Relaxed structures: amorphous Zn76Al12In12 oxide

A learned potential made each cell by melting and quenching, and DFT then relaxed it at 0 K.

A cell of the glass, with its volume free (Al6In6O54Zn36), relaxed in r2SCAN+rVV10:
102
Lattice="10.7198 0 0 0 10.7198 0 0 0 10.7198" pbc="T T T"
Zn 3.286 2.419 0.041
In 8.063 3.133 0.04
O 4.526 3.974 0.132
O 8.78 7.804 0.063
Al 10.446 8.329 0.285
Zn 0.285 0.62 0.43
O 4.512 7.127 0.692
O 9.915 2.248 0.814
O 6.81 1.716 0.88
O 7.347 4.969 0.98
Zn 2.651 7.864 1.098
In 1.253 5.134 1.189
O 6.801 9.284 1.353
O 3.369 9.637 1.437
In 5.277 5.317 1.521
O 10.048 5.733 1.585
O 3.575 1.74 1.946
Zn 8.361 8.342 2.033
O 10.468 8.549 2.04
Zn 5.139 8.437 2.082
O 1.06 0.516 2.211
Zn 5.532 2.278 2.198
Al 2.801 0.242 2.459
Zn 0.142 2.335 2.473
O 2.071 6.632 2.462
Zn 8.418 5.264 2.634
O 1.294 3.836 2.827
Zn 6.899 10.57 2.834
O 4.816 3.906 3.091
Zn 10.693 6.928 3.136
Zn 10.529 10.104 3.183
Zn 3.032 3.136 3.359
O 5.161 6.58 3.388
O 8.253 7.063 3.385
O 6.559 1.524 3.685
O 8.673 10.402 3.746
O 5.623 9.298 3.793
O 8.504 3.909 3.983
Zn 3.27 6.687 3.999
Zn 8.511 1.811 4.102
O 2.932 0.083 4.177
O 10.486 2.009 4.367
In 6.778 7.684 4.737
Zn 5.325 4.787 4.754
O 0.135 6.045 4.78
In 0.1 3.986 4.925
Zn 1.439 1.01 5.149
O 0.131 10.039 5.06
O 2.281 2.839 5.174
O 2.591 7.976 5.346
In 4.128 9.554 5.298
Zn 6.249 1.375 5.59
Al 7.787 4.298 5.551
O 3.576 5.277 5.63
O 6.941 5.82 5.739
Al 9.107 10.238 5.66
O 6.317 3.33 5.927
O 8.223 1.054 6.031
Zn 1.406 6.506 6.143
O 8.006 8.85 6.109
O 5.266 8.07 6.287
Zn 1.302 9.222 6.331
Al 2.718 3.925 6.47
O 9.168 3.894 6.548
O 5.172 0.179 6.63
O 2.185 0.236 6.935
O 1.13 4.627 6.923
Zn 4.398 6.513 6.98
Zn 6.443 9.42 7.407
O 9.962 10.006 7.366
Zn 8.616 2.24 7.521
Zn 9.483 8.145 7.486
O 0.827 7.744 7.58
Zn 3.793 1.136 7.72
O 3.713 3.187 7.723
Zn 5.762 3.54 7.845
Zn 10.092 4.963 7.9
Zn 7.088 6.342 7.879
O 5.483 5.39 8.243
O 8.947 6.509 8.186
Zn 0.884 0.533 8.29
O 3.065 6.325 8.525
O 10.112 1.721 8.667
O 7.168 2.64 8.83
O 6.315 7.945 8.814
Al 1.912 7.58 8.943
O 7.284 10.414 9.014
Zn 9.13 10.693 8.987
Zn 3.629 4.64 9.296
O 3.1 8.809 9.289
Zn 4.616 7.483 9.492
O 4.374 1.074 9.59
O 9.529 4.339 9.704
Zn 6.24 1.1 9.838
Zn 0.28 2.984 9.872
O 1.797 1.12 10.018
O 10.484 9.833 10.142
Zn 7.193 8.871 10.229
O 1.855 3.982 10.326
Zn 3.205 10.412 10.26
O 1.108 7.31 10.521
Zn 8.882 5.927 10.551

A cell of the glass, with its volume free (Al6In6O55Zn37), relaxed in r2SCAN+rVV10:
104
Lattice="10.7232 0 0 0 10.7232 0 0 0 10.7232" pbc="T T T"
Zn 6.843 2.351 0.002
In 3.352 6.261 0.012
O 7.052 4.341 0.393
O 4.862 10.537 0.367
In 6.159 8.918 0.5
O 2.679 8.16 0.582
In 9.391 0.19 0.717
O 1.339 5.755 0.76
Zn 8.862 3.942 0.853
Zn 0.788 8.177 0.959
Zn 1.909 1.546 1.118
O 5.204 2.411 1.07
Zn 8.657 7.479 1.214
O 8.295 1.939 1.257
O 7.939 9.502 1.413
O 4.35 5.451 1.674
Zn 5.742 4.105 1.899
O 0.157 1.228 1.992
Zn 4.764 0.781 2.084
O 10.287 7.171 2.21
O 9.711 4.684 2.383
Al 0.621 5.664 2.369
O 5.022 8.643 2.455
O 7.362 7.089 2.63
Zn 3.065 8.488 2.575
Zn 5.482 6.722 2.688
O 1.248 9.217 2.755
O 2.892 1.052 2.9
Zn 10.503 2.926 2.942
Zn 7.475 2.143 3.068
O 1.353 4.168 3.159
Zn 7.007 9.138 3.225
Zn 3.28 4.947 3.283
O 2.041 6.632 3.339
O 6.983 4.027 3.368
Zn 1.103 0.235 3.452
O 6.228 0.656 3.478
Zn 8.221 5.568 3.547
Zn 10.302 8.509 3.597
O 4.214 3.284 3.819
O 9.135 2.205 4.243
O 8.738 9.435 4.231
Al 3.325 1.939 4.429
O 4.829 6.003 4.376
Zn 5.628 4.182 4.838
Zn 8.857 0.445 5.038
Al 1.92 7.183 5.01
Zn 1.286 4.318 5.142
Al 5.866 0.205 5.176
O 6.072 9.153 5.216
O 0.254 0.148 5.306
O 1.823 2.428 5.282
O 10.079 4.621 5.324
O 0.242 7.691 5.295
Zn 4.843 7.661 5.322
O 3.039 8.503 5.338
O 8.013 6.618 5.393
O 4.161 0.694 5.481
Al 9.01 3.28 5.668
Zn 7.839 8.509 5.801
O 7.377 3.726 6.056
O 2.136 5.805 6.106
O 7.22 0.732 6.204
Zn 9.8 6.309 6.16
Al 0.714 1.546 6.306
Zn 10.627 9.258 6.427
O 4.699 3.905 6.571
Zn 6.892 5.742 6.661
In 2.956 10.04 6.757
O 9.971 2.351 6.882
O 5.244 6.876 7.124
O 8.89 9.242 7.291
In 3.716 5.393 7.539
O 1.707 0.878 7.563
In 6.178 3.105 7.74
O 1.282 8.977 7.799
Zn 7.955 0.132 8.042
O 9.965 6.69 8.043
Zn 1.099 7.121 8.17
O 7.197 4.96 8.374
Zn 5.514 8.259 8.4
O 4.105 9.664 8.413
O 4.58 1.992 8.806
Zn 9.413 2.421 8.799
O 7.408 1.926 8.917
O 2.154 5.797 8.929
Zn 2.642 1.652 9.03
Zn 9.009 8.304 9.045
Zn 8.918 5.463 9.123
O 6.783 9.617 9.141
Zn 5.395 0.334 9.22
Zn 0.582 10.253 9.175
O 9.666 0.604 9.349
O 4.543 4.882 9.493
O 9.915 3.952 9.854
Zn 6.345 5.763 9.986
Zn 1.053 4.462 10.102
O 8.112 6.993 10.176
O 5.211 7.393 10.196
O 1.973 0.281 10.33
Zn 3.292 9.619 10.271
Zn 4.185 3.253 10.408
O 2.236 2.962 10.478
O 10.262 9.051 10.497

A cell of the glass, with its volume free (Al5In5O51Zn36), relaxed in r2SCAN+rVV10:
97
Lattice="10.794 0 0 0 10.794 0 0 0 10.794" pbc="T T T"
Zn 7.738 7.003 0.028
Zn 9.576 9.694 0.072
Zn 2.269 8.454 0.593
O 7.881 8.88 0.588
O 5.385 10.589 0.564
O 2.301 3.779 0.67
Zn 9.242 1.524 0.776
Zn 8.42 4.149 0.758
Zn 5.504 8.605 0.907
O 2.669 10.524 0.951
O 6.777 2.85 1.064
Zn 0.758 2.951 1.349
O 7.66 5.697 1.568
Zn 6.075 1.156 1.75
O 9.689 3.162 1.839
Zn 2.803 5.208 1.81
O 2.634 7.104 1.798
O 9.658 10.787 1.952
Zn 8.13 9.641 2.427
In 3.056 0.833 2.558
In 5.988 3.952 2.631
O 4.566 5.336 2.809
O 5.536 8.375 2.775
O 4.614 2.146 2.92
O 1.223 1.819 3.01
Zn 8.451 6.646 2.973
Zn 3.949 7.378 3.146
O 6.953 0.17 3.186
Zn 10.447 0.601 3.577
Zn 8.944 3.51 3.629
O 2.104 4.396 3.607
O 8.689 8.343 3.763
O 3.365 10.148 3.936
O 9.472 5.339 4.038
In 5.404 9.881 4.227
O 7.03 3.272 4.347
Al 1.566 2.887 4.381
Zn 3.762 4.993 4.576
Zn 0.6 5.473 4.557
O 1.089 7.267 4.586
O 9.482 1.961 4.668
Zn 10.448 8.443 4.692
Zn 7.586 1.238 4.755
Zn 4.486 2.11 4.931
O 3.883 6.874 5.106
O 0.294 10.278 5.067
O 2.548 1.807 5.414
O 5.666 0.784 5.499
Zn 2.234 10.561 5.475
O 0.826 3.809 5.717
O 6.555 5.83 5.706
Zn 8.517 5.888 5.68
Zn 7.92 8.835 5.688
O 6.016 8.647 5.806
O 4.356 3.798 6.005
Al 5.366 7.047 6.063
Zn 2.249 7.592 6.052
O 8.127 10.673 6.249
Zn 9.948 3.017 6.306
O 9.251 7.561 6.282
In 6.487 3.891 6.581
Zn 10.022 10.732 6.709
Zn 2.589 3.342 6.835
O 2.874 9.299 6.805
O 8.643 4.327 6.851
Zn 6.411 0.383 7.223
O 1.288 6.691 7.593
O 10.263 1.668 7.653
O 4.795 7.009 7.734
O 6.837 2.207 7.866
In 10.245 7.516 8.102
Zn 4.356 8.9 8.144
O 10.619 9.517 8.079
Zn 1.712 9.493 8.398
O 2.095 3.441 8.618
Zn 8.62 1.787 8.662
O 6.392 4.846 8.705
Zn 8.448 4.93 8.687
O 5.519 10.311 8.679
Zn 0.91 1.976 8.858
Zn 2.585 6.551 8.914
O 2.257 0.453 9.187
Al 5.293 6.127 9.19
O 9.071 6.554 9.475
O 2.963 8.367 9.535
Zn 6.341 3.062 9.729
O 3.805 5.336 9.727
O 8.54 3.377 9.831
Zn 4.166 0.57 9.905
O 4.495 2.496 9.984
Al 3.211 3.685 9.959
O 8.49 0.446 10.079
Zn 6.869 10.231 10.102
O 5.865 7.291 10.349
Al 1.346 0.099 10.689
O 0.586 9.306 10.704
O 0.364 1.55 10.76

A cell of the glass, with its volume free (Al6In6O54Zn36), relaxed in r2SCAN+rVV10:
102
Lattice="10.8228 0 0 0 10.8228 0 0 0 10.8228" pbc="T T T"
Zn 1.629 5.837 0.032
O 9.479 8.752 0.172
O 2.876 7.254 0.293
Zn 4.966 10.369 0.296
Zn 10.359 10.518 0.296
O 8.68 0.793 0.5
O 0.459 1.458 0.551
O 7.417 3.901 0.686
Zn 9.174 5.145 0.685
In 7.475 8.387 0.749
Zn 2.251 2.118 0.784
O 5.578 1.208 1.036
O 2.291 4.098 1
O 0.085 6.111 1.155
Al 4.371 7.482 1.15
O 1.084 9.538 1.219
O 7.899 6.547 1.645
Zn 10.766 7.978 1.587
Zn 4.088 4.492 1.712
O 4.609 9.114 1.741
Zn 7.327 0.546 1.835
Zn 9.845 1.877 1.818
O 9.75 3.775 2.05
Zn 0.708 4.478 2.164
O 4.618 6.217 2.317
O 2.726 1.502 2.547
O 7.334 9.538 2.535
Zn 7.793 3.669 2.558
Zn 1.386 10.787 2.692
Zn 4.831 1.524 2.781
O 10.315 0.546 3.25
O 7.539 1.885 3.219
O 4.375 3.398 3.415
O 10.087 8.268 3.368
Zn 5.486 9.555 3.443
In 8.662 6.584 3.503
Zn 8.961 9.809 3.64
Al 2.724 2.777 3.82
O 1.475 3.974 3.876
O 7.59 4.749 4.145
O 2.039 6.722 4.066
Zn 3.948 6.733 4.089
O 5.536 0.523 4.311
O 2.069 9.934 4.293
Zn 1.02 8.336 4.419
Zn 5.771 4.142 4.679
O 10.225 5.754 4.706
Al 1.161 5.429 4.831
O 4.864 8.344 4.761
Al 7.223 1.363 4.885
Zn 10.015 0.957 5.142
O 2.723 1.824 5.262
O 8.167 7.456 5.319
O 8.133 10.641 5.26
Zn 8.986 4.211 5.441
O 5.114 5.763 5.436
Al 2.09 0.219 5.624
O 8.751 2.321 5.743
Zn 6.298 7.315 5.694
Zn 4.53 1.378 5.856
O 6.127 2.489 5.868
Al 9.671 6.968 6.229
O 0.296 8.018 6.224
O 0.507 0.263 6.343
O 1.471 5.249 6.515
Zn 4.218 8.863 6.52
O 3.442 10.668 6.78
Zn 7.804 9.502 6.907
O 9.395 5.341 7.039
Zn 4.477 5.632 7.263
O 6.121 8.636 7.266
O 4.177 3.696 7.538
Zn 8.819 1.914 7.711
Zn 6.061 3.263 7.736
Zn 1.826 6.736 7.736
O 3.681 7.363 7.712
O 8.973 7.913 7.72
In 10.703 9.546 7.675
Zn 0.276 4.381 7.76
Zn 7.937 6.093 8.036
O 8.917 10.741 8.047
O 6.274 5.24 8.293
O 10.369 2.781 8.379
Zn 2.983 0.354 8.593
O 7.062 2.044 8.864
O 0.764 7.853 8.983
Zn 5.331 8.459 9.034
O 1.633 5.089 9.113
O 1.031 10.549 9.148
In 3.258 3.844 9.348
Zn 0.579 1.672 9.428
Zn 7.818 0.268 9.625
Zn 9.769 7.474 9.553
O 3.862 9.773 9.635
O 2.665 1.899 9.677
O 8.51 6.054 9.91
O 6.618 9.708 10.169
In 2.038 8.945 10.272
In 6.465 5.419 10.456
Zn 6.347 2.53 10.646
O 4.847 4.023 10.71
O 5.655 7.304 10.695

A cell of the glass, with its volume free (Al6In6O55Zn37), relaxed in r2SCAN+rVV10:
104
Lattice="10.8621 0 0 0 10.8621 0 0 0 10.8621" pbc="T T T"
Al 6.398 1.356 0.03
In 4.333 4.103 0.06
O 8.124 1.134 0.325
Zn 7.238 4.724 0.431
Zn 1.527 3.72 0.525
O 10.701 7.438 0.634
Zn 8.789 10.196 0.629
O 2.685 10.423 0.67
Zn 6.308 8.358 0.945
O 3.137 2.88 1.389
O 5.486 1.061 1.482
Zn 3.561 0.99 1.628
O 8.63 4.303 1.598
O 5.482 5.028 1.619
O 10.551 1.846 1.74
Zn 8.643 2.377 1.718
O 2.667 7.364 1.939
O 0.836 4.763 1.971
Zn 2.5 9.255 2.201
Zn 4.403 6.511 2.532
In 10.194 8.082 2.506
O 8.973 9.845 2.539
Al 1.733 6.058 2.722
O 5.668 8.025 2.687
Zn 10.581 0.25 2.814
O 8.664 6.819 2.886
Zn 0.299 3.198 3.035
Al 8.714 5.095 3.132
O 0.786 9.503 3.087
Zn 6.086 3.911 3.168
Zn 6.016 1.226 3.301
O 7.529 2.462 3.274
Zn 3.212 3.436 3.286
O 3.576 10.588 3.366
O 3.101 5.353 3.605
O 0.566 6.787 3.854
Zn 7.004 7.095 3.855
O 4.844 2.709 4.042
O 1.718 2.529 4.181
O 9.858 4.208 4.166
O 7.182 5.15 4.174
In 5.005 9.37 4.349
Zn 8.219 9.853 4.342
Zn 2.449 0.733 4.592
O 10.049 0.926 4.619
O 6.557 10.839 4.619
Zn 8.768 2.375 4.711
Zn 1.006 8.393 4.976
O 4.349 7.447 5.094
O 7.047 8.352 5.271
Zn 3.13 6.055 5.519
O 9.83 9.179 5.465
In 10.756 5.51 5.615
O 1.542 10.133 5.709
Al 10.702 10.694 5.836
Zn 4.674 2.585 5.964
Zn 1.936 3.101 6.139
Zn 7.64 4.861 6.065
O 3.519 4.344 6.301
O 3.031 1.526 6.366
O 8.347 3.06 6.43
O 9 6.198 6.388
O 1.406 6.875 6.351
O 4.74 9.81 6.508
Zn 5.39 7.934 6.61
Zn 6.364 0.119 6.716
O 0.38 3.876 6.915
In 8.489 8.159 6.854
Zn 3.033 10.521 7.055
O 5.895 1.883 7.202
Zn 9.956 2.355 7.234
O 10.558 0.582 7.393
O 6.423 4.789 7.616
O 7.817 10.091 7.708
Zn 4.316 4.466 7.996
O 6.582 7.644 8.02
Zn 0.707 7.368 8.079
In 7.221 2.916 8.349
O 9.889 8.303 8.456
Zn 9.587 10.274 8.607
Al 6.47 6.099 8.821
Zn 10.739 4.131 8.924
O 2.588 10.774 8.895
Zn 2.435 1.802 9.029
O 9.203 2.838 9.075
O 3.721 3.135 9.21
Zn 6.666 9.369 9.216
O 0.081 5.917 9.355
O 4.855 5.746 9.458
O 5.815 0.226 9.7
O 1.89 7.947 9.663
O 0.913 2.715 9.893
O 7.75 5.966 9.966
Zn 9.223 7.254 10.107
Zn 4.104 10.28 10.121
Zn 3.671 7.153 10.182
Zn 1.329 9.829 10.165
O 6.346 3.102 10.392
O 4.961 8.53 10.421
O 10.41 10.578 10.356
Zn 10.184 1.679 10.47
Al 1.116 6.602 10.621
O 7.835 8.715 10.735
O 2.517 5.518 10.851

A cell of the glass, with its volume free (Al6In6O55Zn37), relaxed in r2SCAN+rVV10:
104
Lattice="10.7765 0 0 0 10.7765 0 0 0 10.7765" pbc="T T T"
O 4.407 2.455 0.035
In 4.063 8.333 0.247
O 1.115 5.244 0.35
O 8.983 1.187 0.643
O 1.3 1.854 0.716
Zn 10.372 2.57 0.815
O 6.556 4.831 0.836
O 0.281 9.676 0.811
Al 4.39 0.894 0.886
O 9.202 4.059 0.999
Zn 2.929 5.57 0.978
Zn 10.096 5.757 1.007
O 6.052 0.293 1.142
Zn 5.122 3.68 1.417
O 2.558 7.533 1.529
O 8.208 9.173 1.611
Zn 7.457 1.556 1.83
Zn 9.678 10.708 2.08
Zn 2.259 2.645 2.161
O 3.442 4.202 2.22
Zn 7.663 4.544 2.291
O 5.069 8.103 2.299
Zn 0.944 8.609 2.329
Zn 6.448 9.577 2.445
O 3.659 1.183 2.497
O 10.599 6.808 2.565
O 6.341 2.838 2.805
Zn 9.107 8.071 2.974
Al 3.505 7.885 3.244
O 8.784 1.282 3.303
O 0.86 3.384 3.505
Zn 0.846 5.382 3.474
O 2.351 9.15 3.546
O 10.329 9.537 3.547
Zn 5.171 1.481 3.889
Zn 9.413 2.977 3.862
Zn 2.752 0.138 4.004
O 8.365 4.585 3.992
Zn 3.831 4.738 4.046
O 2.694 6.377 3.967
Zn 6.126 7.331 3.983
O 6.227 10.483 4.177
O 7.939 7.505 4.324
O 5.477 5.648 4.721
O 1.095 0.831 4.81
O 4.542 8.267 4.84
Zn 7.855 0.607 4.939
O 4.522 3.156 4.916
Al 0.874 2.541 5.105
In 6.575 3.836 5.091
Al 0.024 10.211 5.098
O 0.224 5.771 5.309
Zn 1.445 7.342 5.261
O 4.086 0.488 5.397
In 8.958 6.163 5.509
O 10.036 2.788 5.686
Al 5.113 9.8 5.665
O 7.046 2.025 6.008
Zn 4.28 6.698 6.039
O 0.857 8.972 6.033
O 9.343 10.66 5.982
Zn 3.734 2.215 6.368
O 1.886 3.11 6.406
O 7.842 4.749 6.63
O 6.527 9.313 6.665
Zn 1.345 5.004 6.873
O 2.476 6.641 6.905
O 9.153 7.448 7.165
In 8.484 9.344 7.268
O 4.028 9.418 7.343
In 9.333 3.411 7.481
In 2.033 8.876 7.716
O 5.147 6.579 7.763
Zn 6.509 1.925 7.87
Zn 6.448 5.184 7.935
Zn 1.449 1.61 8.007
Zn 5.613 8.433 8.137
O 3.388 1.743 8.236
O 5.43 3.564 8.232
O 10.619 4.973 8.168
Zn 4.128 0.023 8.742
Zn 9.404 6.422 8.741
O 1.296 10.578 8.677
Zn 3.474 6.14 8.787
O 5.967 0.453 8.902
O 10.728 2.38 8.925
O 8.069 2.612 8.946
O 2.786 4.321 9.03
Al 4.041 3.106 9.185
O 8.658 10.033 9.263
O 7.688 5.719 9.367
Zn 9.277 1.105 9.48
O 2.514 7.857 9.466
Zn 0.94 4.055 9.601
O 5.989 8.441 10.072
Zn 6.864 10.242 10.25
Zn 7.815 3.98 10.275
O 10.005 7.201 10.413
Zn 6.295 6.479 10.499
Zn 1.485 0.08 10.612
O 4.364 6.216 10.616
Zn 1.142 7.296 10.641
O 3.535 10.422 10.726
Zn 9.381 8.984 10.757
